Relaxed structures: amorphous Hf48La47Zr5 oxide

A learned potential made each cell by melting and quenching, and DFT then relaxed it at 0 K.

A cell of the glass, with its volume free (Hf17La16O62Zr2), relaxed in r2SCAN+rVV10:
97
Lattice="11.0883 0 0 0 11.0883 0 0 0 11.0883" pbc="T T T"
O 5.47 8.979 0.327
O 2.485 1.75 0.531
La 0.89 10.714 0.516
O 7.598 2.685 0.57
Hf 8.673 0.819 0.816
O 6.324 5.541 0.808
O 1.274 6.354 0.817
O 9.664 10.051 0.834
Hf 5.708 3.477 1.278
Hf 5.075 7.35 1.543
Hf 5.091 10.831 1.505
La 10.342 7.689 1.742
O 7.491 7.716 1.821
O 7.075 10.861 1.84
O 9.383 5.161 1.938
O 3.981 4.347 2.044
O 5.216 1.715 2.09
O 3.137 7.528 2.235
O 1.314 3.98 2.424
Hf 7.615 5.835 2.623
O 0.889 9.573 2.647
O 3.241 10.994 2.578
O 9.38 1.229 2.665
Hf 2.048 5.808 2.733
O 4.935 9.164 2.818
La 2.812 2.185 3.028
O 6.648 4.032 3.052
O 5.706 6.545 3.299
Hf 2.81 9.197 3.344
O 0.425 6.546 3.562
O 9.435 9.088 3.583
Hf 10.361 10.822 3.793
La 7.341 1.711 3.93
La 10.436 4.006 3.924
O 0.598 1.71 4.095
La 7.039 8.852 4.051
Hf 4.966 4.77 4.151
O 8.379 6.485 4.3
O 3.235 5.768 4.362
O 4.399 2.882 4.62
O 8.528 3.333 5.02
O 6.422 11.084 5.107
O 9.278 0.611 5.216
O 2.998 9.001 5.296
La 10.147 7.562 5.433
O 0.429 10.265 5.403
Hf 0.628 1.161 6.006
O 5.627 5.003 5.969
O 10.554 5.123 6.029
O 5.627 8.128 6.083
O 8.22 9.132 6.1
O 2.551 0.987 6.259
La 4.573 10.57 6.251
La 3.672 6.707 6.637
O 2.365 4.722 6.661
La 8.272 4.526 6.936
La 4.166 3.206 7.027
O 0.268 2.75 7.237
La 8.245 0.098 7.258
O 8.541 6.801 7.308
O 0.326 7.694 7.392
Hf 7.072 8.156 7.453
O 10.605 0.287 7.668
Zr 0.691 4.722 7.702
O 6.165 1.899 7.785
La 1.39 9.732 7.776
O 6.107 9.886 8.165
O 4.489 5.225 8.354
O 3.594 10.763 8.408
O 3.297 8.158 8.584
O 8.862 2.462 8.718
O 10.025 5.401 8.694
O 8.722 8.981 8.72
Hf 10.015 7.419 8.876
O 2.947 2.792 8.976
Hf 10.796 1.817 9.065
O 1.723 5.896 9.181
O 7.3 4.455 9.308
O 6.189 7.475 9.268
O 1.298 0.471 9.465
Hf 4.629 9.38 9.538
Hf 6.934 2.304 9.556
O 0.393 3.606 9.748
Hf 3.199 1.104 9.849
Hf 5.657 5.588 9.818
O 0.441 8.538 9.98
O 7.72 0.463 10.089
O 5.19 3.366 10.431
Zr 2.171 7.456 10.353
O 4.916 0.264 10.617
La 9.36 4.509 10.717
O 9.285 7.015 10.749
La 2.381 4.155 10.847
La 7.777 9.011 10.847
O 2.878 9.453 10.857
O 10.352 1.479 11.024
O 4.055 6.495 10.98

A cell of the glass, with its volume free (Hf17La18O65Zr2), relaxed in r2SCAN+rVV10:
102
Lattice="11.4341 0 0 0 11.4341 0 0 0 11.4341" pbc="T T T"
La 1.824 11.405 0.184
La 8.89 0.849 0.303
La 8.075 8.704 0.323
O 3.933 10.037 0.317
O 0.755 6.076 0.393
O 5.776 7.912 0.382
La 0.11 3.663 0.467
La 5.4 0.638 0.73
La 5.275 5.356 0.755
O 2.711 4.255 0.896
O 2.923 7.447 0.891
O 3.403 1.452 1.023
O 10.923 11.197 1.399
O 7.559 10.51 1.672
O 9.891 2.423 1.774
O 7.277 4.636 1.767
O 9.473 7.803 1.919
O 7.148 1.613 2.017
Hf 2.111 5.911 1.998
O 1.071 2.124 2.132
La 0.149 8.842 2.136
La 4.391 8.675 2.27
Hf 2.989 2.84 2.385
O 4.95 3.412 2.372
O 0.028 4.969 2.619
La 9.164 5.603 2.7
O 4.214 6.315 2.706
O 2.227 10.291 2.82
Hf 10.908 1.141 2.862
O 5.131 11.115 3.004
Hf 6.772 3.206 3.176
O 1.348 7.15 3.418
Hf 7.202 11.361 3.52
O 2.378 4.544 3.616
O 9.099 0.636 3.856
O 3.075 1.654 4.029
O 10.739 9.602 4.067
Hf 3.438 11.062 4.138
O 8.477 3.809 4.31
O 7.744 6.594 4.352
Hf 0.593 5.478 4.506
O 6.471 1.659 4.704
O 7.26 9.798 4.747
O 0.167 1.323 4.837
O 4.137 9.284 4.832
O 5.987 4.367 4.914
La 4.032 5.667 4.996
O 10.188 5.964 5.08
La 9.146 8.337 5.193
Hf 1.924 2.294 5.664
O 0.601 3.833 5.719
La 9.199 1.98 5.795
O 3.557 3.489 5.805
Hf 7.75 5.199 5.766
O 2.474 0.137 5.936
La 0.258 10.499 5.861
O 1.657 6.322 6.117
Hf 5.418 2.803 6.269
La 5.757 9.067 6.568
O 10.933 8.488 6.811
O 7.383 3.234 6.873
O 6.609 6.501 6.88
O 4.093 7.041 7.032
O 9.853 11.408 7.233
O 4.509 1.396 7.406
O 6.66 11.156 7.356
Hf 2.252 7.676 7.483
O 1.878 9.583 7.499
La 11.237 5.156 7.599
O 8.892 5.509 7.573
O 8.247 8.875 7.598
O 1.8 1.936 7.686
O 10.15 2.926 7.73
O 5.038 4.206 7.814
Hf 2.689 11.419 8.043
Hf 8.346 10.824 8.348
O 4.405 10.201 8.397
Hf 5.099 6.02 8.589
Zr 7.958 7.034 8.588
O 0.914 6.994 8.832
Hf 5.6 0.593 8.938
Zr 0.062 2.009 9.009
O 6.081 7.943 9
La 10.959 9.15 9.045
La 7.942 3.427 9.118
O 0.827 11.389 9.07
O 7.718 1.121 9.235
O 0.811 3.959 9.25
O 3.346 7.866 9.387
La 3.279 3.112 9.705
O 6.862 5.554 9.667
O 3.552 0.671 9.78
O 9.294 7.529 9.95
O 3.993 5.372 10.133
O 5.616 2.296 10.187
Hf 4.845 9.07 10.211
O 9.181 10.366 10.185
O 6.25 10.57 10.31
O 9.94 2.484 10.385
O 1.243 2.003 10.724
Hf 1.819 7.282 10.672
O 0.876 8.968 11.03

A cell of the glass, with its volume free (Hf17La16O62Zr2), relaxed in r2SCAN+rVV10:
97
Lattice="11.2623 0 0 0 11.2623 0 0 0 11.2623" pbc="T T T"
O 2.867 2.436 0.34
O 6.371 8.719 0.449
O 7.002 0.515 0.471
O 3.562 7.824 0.495
O 3.905 5.162 0.715
O 3.268 10.85 0.666
Hf 1.462 1.005 0.796
O 5.728 2.973 0.803
O 9.544 5.665 0.879
O 1.35 5.306 0.991
O 0.041 2.313 1.203
O 6.767 5.811 1.332
O 0.406 10.586 1.474
O 0.69 7.842 1.575
Hf 7.327 10.193 1.631
O 8.993 9.122 1.672
Zr 2.73 6.526 1.919
O 8.657 2.828 1.971
Hf 11.101 6.006 2.138
Hf 6.892 1.938 2.15
La 3.496 3.137 2.546
O 4.93 1.155 2.611
Hf 3.833 10.687 2.633
La 5.577 7.484 2.723
Hf 10.785 9.328 2.741
O 2.271 0.849 2.829
O 5.721 9.788 2.778
O 3.289 8.555 2.893
La 8.243 5.015 3.025
O 7.538 0.345 3.168
O 10.442 4.46 3.26
O 3.981 5.521 3.306
La 10.754 2.188 3.431
O 10.127 7.346 3.513
O 1.359 6.193 3.616
O 6.548 3.206 3.706
O 10.153 10.82 3.973
O 1.568 2.996 4.187
O 7.061 6.532 4.275
O 0.954 8.981 4.31
O 3.755 10.588 4.68
Hf 3.028 8.597 4.933
Hf 0.189 7.21 5.063
O 4.842 7.805 5.091
La 6.107 0.909 5.229
La 5.575 4.795 5.195
La 2.28 0.986 5.43
O 4.034 2.615 5.452
La 1.931 4.592 5.841
Hf 9.741 10.975 5.943
O 10.94 5.464 5.999
O 2.185 7.012 5.963
O 11.255 1.121 6.061
O 8.186 0.806 6.294
La 6.881 8.001 6.25
O 8.943 9.13 6.454
O 6.254 3.051 6.727
O 2.693 9.416 6.811
O 6.085 10.317 6.784
O 4.017 4.853 6.946
O 0.074 8.104 6.875
O 6.584 5.834 7.154
O 3.907 0.761 7.427
O 9.178 3.846 7.433
Hf 4.343 2.76 7.6
O 2.248 2.903 7.814
Hf 4.345 10.095 7.805
Hf 10.461 5.272 7.97
Zr 1.889 7.775 8.015
O 10.161 10.799 8.019
O 5.167 8.079 8.083
O 1.165 5.774 8.185
Hf 4.971 6.017 8.318
Hf 10 8.751 8.271
Hf 7.544 3.262 8.362
La 0.009 1.631 8.455
O 9.389 6.765 8.704
La 7.601 11.15 8.768
O 5.985 1.834 8.892
O 3.255 6.661 9.236
O 8.795 1.922 9.298
O 3.098 9.2 9.31
O 4.683 4.142 9.361
O 0.423 8.398 9.353
O 11.1 3.917 9.472
O 8.452 9.14 9.549
O 5.37 10.328 9.607
O 7.521 4.383 10.046
La 2.197 4.565 10.048
O 5.884 6.593 10.119
O 1.038 0.507 10.184
Hf 4.811 8.377 10.299
La 4.778 1.127 10.795
La 8.174 7.194 10.872
La 1.566 9.243 11.135
La 9.558 3.374 11.168
Hf 5.71 4.772 11.211

A cell of the glass, with its volume free (Hf18La18O65Zr), relaxed in r2SCAN+rVV10:
102
Lattice="11.5441 0 0 0 11.5441 0 0 0 11.5441" pbc="T T T"
Hf 5.657 3.049 0.172
O 7.955 5.66 0.238
La 8.699 0.073 0.502
La 2.64 9.161 0.63
Hf 0.697 6.291 0.846
O 2.177 11.461 0.832
O 2.801 5.703 0.926
O 7.427 9.651 0.903
O 4.187 2.096 1.028
O 7.365 2.788 1.051
O 10.291 6.869 1.375
O 4.891 10.503 1.376
Hf 4.585 6.507 1.503
O 10.461 10.303 1.456
O 10.033 1.838 1.591
Hf 8.398 6.319 2.053
O 1.006 8.07 2.073
Hf 3.667 0.412 2.238
O 9.224 4.453 2.295
O 6.425 6.976 2.339
O 0.846 5.159 2.524
O 3.799 7.987 2.513
La 0.275 0.384 2.561
Hf 10.64 8.676 2.566
O 7.712 0.702 2.835
La 2.674 3.856 2.839
O 2.126 1.712 2.864
Hf 8.507 2.535 2.878
O 8.657 8.243 3.021
La 6.611 9.581 2.959
O 4.66 5.134 3.102
O 2.647 10.594 3.422
O 4.499 1.099 3.957
O 11.264 9.93 4.02
La 10.829 5.008 4.062
O 7.967 5.817 4.149
O 7.127 3.111 4.265
Hf 5.818 6.248 4.34
O 10.605 7.29 4.309
La 2.204 8.354 4.371
O 9.795 2.689 4.679
O 7.766 10.607 4.854
La 6.466 1.026 5.037
O 1.294 3.818 4.953
O 6.741 8.071 4.955
O 0.448 0.88 5.065
Hf 8.787 7.478 5.124
O 4.233 7.142 5.265
La 2.729 0.326 5.432
La 10.066 10.86 5.793
O 5.173 10.699 6.009
Hf 11.385 2.455 6.131
O 5.996 5.335 6.129
O 1.203 6.87 6.082
La 7.953 4.065 6.17
O 2.256 9.763 6.319
Hf 6.816 9.622 6.396
O 10.828 4.465 6.533
Hf 1.49 5.013 6.647
O 8.961 6.157 6.607
O 8.785 8.861 6.587
O 3.4 5.017 7.131
Hf 4.71 6.69 7.2
O 6.719 2.284 7.313
O 10.574 1.155 7.421
O 1.302 2.975 7.51
O 5.783 8.392 7.626
O 7.672 11.074 7.648
O 10.913 10.012 7.747
O 3.672 0.943 7.84
La 4.454 3.107 7.975
La 3.897 10.001 8.018
La 0.935 8.255 8.174
Zr 10.078 5.585 8.255
O 3.254 7.605 8.316
O 0.883 5.499 8.561
O 5.307 5.633 8.897
O 10.395 7.41 8.942
Hf 11.372 0.035 9.005
Hf 7.215 1.072 8.974
La 8.875 9.179 9.033
O 8.198 5.311 9.112
O 10.386 3.786 9.177
O 1.585 10.619 9.243
Hf 0.827 3.54 9.506
O 2.901 3.476 9.838
O 5.64 2.14 9.948
O 0.657 1.615 10.067
O 8.561 1.8 10.136
La 3.148 5.919 10.074
Hf 6.785 6.151 10.206
O 7.057 8.101 10.157
O 10.011 10.832 10.172
O 6.902 11.03 10.207
O 4.166 10.327 10.322
La 2.945 0.896 10.361
O 1.482 7.473 10.865
O 0.335 4.629 11.242
Hf 5.877 9.558 11.164
La 9.452 3.706 11.36
O 4.697 7.745 11.398
O 5.366 5.018 11.5

A cell of the glass, with its volume free (Hf17La16O62Zr2), relaxed in r2SCAN+rVV10:
97
Lattice="11.0948 0 0 0 11.0948 0 0 0 11.0948" pbc="T T T"
O 9.062 0.78 0.003
Hf 3.125 6.403 0.115
Hf 5.075 9.037 0.157
O 6.677 10.333 0.255
La 8.89 3.528 0.436
O 2.56 4.384 0.387
O 6.358 7.547 0.426
O 1.281 0.125 0.683
O 6.896 2.199 0.698
O 7.019 5.119 0.883
Hf 10.739 6.629 0.857
O 0.209 2.657 1.071
La 5.064 3.507 1.082
O 8.913 7.284 1.076
O 3.968 10.582 1.182
O 4.08 7.624 1.608
O 1.632 6.438 1.66
La 1.835 9.097 1.686
Hf 1.485 3.893 2.024
La 7.67 0.469 2.06
Hf 7.312 6.778 2.079
O 9.814 10.37 2.203
O 2.739 2.419 2.412
O 10.716 5.09 2.425
O 8.94 2.433 2.733
O 10.867 7.915 2.705
O 4.409 5.075 2.789
La 0.118 0.99 3.044
O 7.747 8.876 3.004
O 8.157 5.495 3.432
La 3.936 0.485 3.542
O 5.209 2.502 3.604
Hf 4.126 7.001 3.558
O 1.781 10.453 3.736
Hf 0.702 6.491 3.772
O 6.151 7.13 3.822
Hf 9.434 3.98 3.867
Zr 9.622 9.151 3.858
O 2.013 4.852 4.025
O 4.468 9.064 4.024
O 0.152 3.026 4.102
O 2.294 7.713 4.055
O 6.394 11.076 4.218
Hf 3.976 3.867 4.488
Hf 6.42 9.109 4.584
O 9.959 10.881 4.77
O 10.665 5.378 5.077
O 2.657 2.498 5.242
O 0.105 7.998 5.245
O 4.247 5.889 5.312
O 8.26 3.582 5.473
La 6.752 5.507 5.502
Hf 2.124 9.339 5.46
O 8.334 8.724 5.668
La 6.568 1.757 5.842
Hf 1.022 3.881 5.844
O 3.541 10.752 5.92
O 5.357 3.684 6.02
O 5.902 8.778 6.545
Hf 10.325 6.828 6.701
O 1.045 10.355 6.791
O 0.205 2.408 6.877
O 8.47 6.284 6.894
O 3.019 8.355 7.105
La 9.789 10.834 7.145
La 2.352 1.315 7.288
O 2.494 4.154 7.291
O 0.058 5.196 7.486
O 5.402 0.596 7.64
O 8.14 1.567 7.595
Hf 4.555 9.876 7.636
La 3.842 6.066 7.691
Hf 7.539 8.11 7.706
La 9.107 3.678 7.796
O 6.135 6.433 7.982
O 10.245 8.294 7.981
O 7.988 9.92 8.504
La 1.335 8.84 8.992
O 3.114 10.681 8.986
O 5.358 9.008 9.254
O 10.828 10.67 9.332
La 1.141 4.165 9.429
O 2.152 6.385 9.444
O 7.578 4.209 9.491
O 8.074 7.366 9.494
La 6.794 0.975 9.61
O 10.218 2.748 9.593
O 1.713 1.817 9.655
Hf 6.722 5.965 9.993
O 4.718 5.596 10.28
O 4.552 1.866 10.458
Hf 10.974 1.132 10.562
O 10.498 5.234 10.634
La 8.992 9.278 10.621
Zr 3.06 0.657 10.712
O 3.041 8.486 10.707
O 0.179 8.322 11.036

A cell of the glass, with its volume free (Hf17La16O62Zr2), relaxed in r2SCAN+rVV10:
97
Lattice="11.0665 0 0 0 11.0665 0 0 0 11.0665" pbc="T T T"
Hf 8.963 3.948 0.025
La 3.141 1.012 0.289
O 8.663 6.187 0.315
O 10.29 8.627 0.339
La 9.245 0.542 0.425
O 1.602 10.276 0.848
O 5.606 0.865 0.895
O 5.923 4.639 0.903
La 3.894 8.349 0.944
O 1.348 5.9 0.968
O 7.832 2.654 1.108
O 6.2 7.247 1.092
O 3.906 3.014 1.289
O 10.113 4.257 1.637
Hf 5.878 2.697 1.798
La 8.33 8.238 1.766
O 10.816 1.057 2.212
La 1.129 3.041 2.28
O 3.599 6.121 2.289
O 8.209 10.919 2.402
O 2.448 1.006 2.633
Zr 5.717 5.878 2.574
O 4.933 9.525 2.734
O 10.465 7.025 2.81
O 2.034 8.553 2.752
Hf 1.518 6.58 2.912
Hf 1.225 10.486 2.926
O 7.73 6.132 3.342
Hf 9.593 5.153 3.365
Hf 6.471 10.633 3.445
O 5.812 1.522 3.478
O 5.635 4.059 3.486
O 0.611 4.872 3.629
Hf 9.536 0.92 3.841
O 10.492 10.06 3.811
O 9.247 3.08 3.998
O 7.514 8.817 4.033
O 5.193 6.797 4.322
La 3.667 1.378 4.714
O 2.317 3.226 4.684
O 2.171 10.438 4.749
O 7.836 0.554 4.92
O 2.071 6.84 4.94
La 3.783 8.701 4.859
O 10.997 1.265 5.131
La 10.253 8.142 5.089
La 3.77 4.997 5.217
O 9.813 5.657 5.344
Hf 7.036 7.163 5.269
O 5.379 10.605 5.255
La 7.078 3.122 5.355
La 0.113 3.532 5.745
O 6.966 5.361 6.163
O 4.757 3.177 6.261
O 5.766 8.19 6.404
O 8.504 7.814 6.575
Hf 6.872 10.854 6.618
La 0.883 11.018 6.848
O 0.377 8.774 6.92
O 3.248 0.747 7.001
O 8.891 3.206 7.028
O 6.695 1.598 7.26
O 3.821 6.082 7.316
O 8.818 10.846 7.301
O 0.633 4.723 7.677
La 8.842 5.528 7.709
La 1.508 6.953 7.748
O 3.425 8.74 7.665
O 0.024 1.918 7.844
Hf 4.977 7.444 8.105
Hf 8.972 1.613 8.231
Hf 4.587 2.904 8.243
O 5.975 10.054 8.342
Hf 3.835 10.572 8.411
O 2.749 3.345 8.84
O 6.924 7.087 8.832
La 8.718 8.895 8.82
O 10.236 7.163 8.988
Hf 0.673 3.275 9.201
O 2.004 10.767 9.208
O 4.692 1.218 9.357
O 5.225 4.342 9.397
O 10.303 10.619 9.531
O 7.783 4.53 9.591
O 7.686 1.043 9.692
O 9.848 2.425 10.01
O 10.673 4.782 10.062
O 4.558 6.821 10.107
O 1.523 7.72 10.064
Hf 0.763 9.555 10.301
Hf 6.193 10.958 10.318
Hf 6.502 5.897 10.428
O 4.333 9.951 10.434
La 3.355 4.756 10.949
O 7.592 9.671 10.939
O 1.496 2.814 11.034
Zr 10.771 6.615 10.954
